Relaxed structures: P63/mmc La(0001) on R-3m Sb2Te3(0001)

4 cells of La(0001) on 3 of Sb2Te3(0001), with [2-1-10] along [10-10]; the film is strained by −1.1% and −1.1% in the plane and +1.5% along its normal. The learned potential PET-MAD placed the film on the substrate, for up to three pairs of terminations. DFT then relaxed up to 6 Å on each side of the interface, with the rest of the substrate held and the rest of the film rigid, and the same atoms of each slab alone.

The interface (La16Sb18Te27), relaxed in r2SCAN+rVV10:
61
Lattice="0 7.4168 0 -6.4231 -3.7084 0 0 0 53.76" pbc="T T F"
Te -4.277 0 6.755
Te -6.418 3.709 6.755
Te -2.136 3.709 6.755
Sb -4.278 -2.469 8.446
Sb -6.419 1.239 8.446
Sb -2.137 1.239 8.446
Te -6.421 -1.234 10.418
Te -2.139 -1.234 10.418
Te -4.28 2.474 10.418
Sb -4.282 0 12.386
Sb 0 0 12.386
Sb -2.141 3.708 12.386
Te -4.282 -2.472 14.087
Te -2.141 1.236 14.087
Te 0 4.944 14.087
Te -2.141 -1.236 17.116
Te -4.282 2.472 17.116
Te 0 2.472 17.116
Sb -4.282 0 18.817
Sb 0 0 18.817
Sb -2.141 3.708 18.817
Te -4.282 -2.472 20.791
Te -2.141 1.236 20.791
Te 0 4.944 20.791
Sb -2.141 -1.236 22.765
Sb -4.282 2.472 22.765
Sb 0 2.472 22.765
Te -4.282 0 24.466
Te 0 0 24.466
Te -2.141 3.708 24.466
Te -4.282 -2.472 27.494
Te -2.141 1.236 27.494
Te 0 4.944 27.494
Sb -2.141 -1.236 29.196
Sb -4.282 2.472 29.196
Sb 0 2.472 29.196
Te -0.006 0.016 31.086
Te -2.126 3.698 31.102
Te -4.266 0.009 31.36
Sb -4.588 -2.473 33.013
Sb -0.157 4.708 33.023
Sb -0.805 2.03 33.901
Te -4.611 2.464 35.189
Te -2.321 5.944 35.159
Te -6.384 -1.235 36.63
La -3.654 0.401 37.398
La -3.74 4.308 37.66
La -0.349 5.76 37.677
La -0.698 2.122 39.541
La -4.849 2.145 40.762
La -1.849 0.005 41.2
La -4.728 -1.586 41.284
La -1.819 4.15 41.324
La -3.804 0.323 44.258
La -0.593 2.177 44.258
La -3.804 4.032 44.258
La -0.593 5.886 44.258
La -5.96 -3.385 47.056
La -2.749 -1.531 47.056
La -5.96 0.323 47.056
La -2.749 2.178 47.056

The strained slab of P63/mmc La(0001) alone (La16), relaxed in r2SCAN+rVV10:
16
Lattice="0 7.4168 0 -6.4231 -3.7084 0 0 0 22.4" pbc="T T F"
La -3.792 0.288 6.91
La -0.571 2.142 6.873
La -3.766 4.013 6.934
La -0.561 5.84 6.916
La -1.643 0.284 9.736
La -4.866 -1.567 9.757
La -4.846 2.147 9.754
La -1.629 3.984 9.761
La -3.765 0.292 12.826
La -0.554 2.146 12.826
La -3.765 4 12.826
La -0.554 5.854 12.826
La -5.921 -3.417 15.623
La -2.71 -1.562 15.623
La -5.921 0.292 15.623
La -2.71 2.146 15.623
